Relaxed crystal structures

Ca3Pt2P3 (Cmcm), relaxed in r2SCAN:
{"group": "Cmcm", "cell": {"a": 4.14, "b": 10.553, "c": 14.848}, "sites": [["Ca", "4c", 0, 0.0606, 0.25], ["Ca", "8f", 0, 0.3501, 0.0957], ["Pt", "8f", 0, 0.3641, 0.6161], ["P", "4c", 0, 0.7699, 0.25], ["P", "8f", 0, 0.0737, 0.054]]}

YPt8P2 (C2/m), relaxed in r2SCAN:
{"group": "C2/m", "cell": {"a": 11.89, "b": 4.018, "c": 9.367, "beta": 127.16}, "sites": [["Y", "2a", 0, 0, 0], ["Pt", "4i", 0.0233, 0, 0.3687], ["Pt", "4i", 0.2802, 0, 0.916], ["Pt", "4i", 0.3222, 0, 0.6534], ["Pt", "4i", 0.3338, 0, 0.3473], ["P", "4i", 0.4422, 0, 0.2097]]}

CaMgPt2P2 (Pmc21), relaxed in r2SCAN:
{"group": "Pmc2_1", "cell": {"a": 4.146, "b": 8.279, "c": 6.394}, "sites": [["Ca", "2a", 0, 0.1363, 0], ["Mg", "2a", 0, 0.413, 0.4386], ["Pt", "2b", 0.5, 0.1779, 0.3662], ["Pt", "2b", 0.5, 0.3428, 0.7443], ["P", "2b", 0.5, 0.0672, 0.6941], ["P", "2b", 0.5, 0.3911, 0.1158]]}

MgPtP (Pnma), no spin, relaxed in r2SCAN:
{"group": "Pnma", "cell": {"a": 6.529, "b": 3.925, "c": 7.416}, "sites": [["Mg", "4c", 0.006, 0.25, 0.181], ["Pt", "4c", 0.1922, 0.25, 0.5849], ["P", "4c", 0.3017, 0.25, 0.8893]]}

Ca2VPt7P3 (I-4m2), relaxed in r2SCAN:
{"group": "I-4m2", "cell": {"a": 4.014, "c": 27.028}, "sites": [["Ca", "4e", 0, 0, 0.1665], ["V", "2a", 0, 0, 0], ["Pt", "2b", 0, 0, 0.5], ["Pt", "4e", 0, 0, 0.2933], ["Pt", "4f", 0, 0.5, 0.0714], ["Pt", "4f", 0, 0.5, 0.5729], ["P", "2c", 0, 0.5, 0.25], ["P", "4e", 0, 0, 0.3778]]}

CaPt3P (P4/nmm), relaxed in r2SCAN:
{"group": "P4/nmm", "origin": 2, "cell": {"a": 5.693, "c": 5.431}, "sites": [["Ca", "2a", 0.75, 0.25, 0], ["Pt", "2c", 0.25, 0.25, 0.1369], ["Pt", "4e", 0, 0, 0.5], ["P", "2c", 0.25, 0.25, 0.7317]]}

Sr2Pd2Pt2P3 (I-4m2), relaxed in r2SCAN:
{"group": "I-4m2", "cell": {"a": 4.208, "c": 19.232}, "sites": [["Sr", "4e", 0, 0, 0.1289], ["Pd", "4f", 0, 0.5, 0.4994], ["Pt", "4e", 0, 0, 0.3048], ["P", "2c", 0, 0.5, 0.25], ["P", "4e", 0, 0, 0.4277]]}
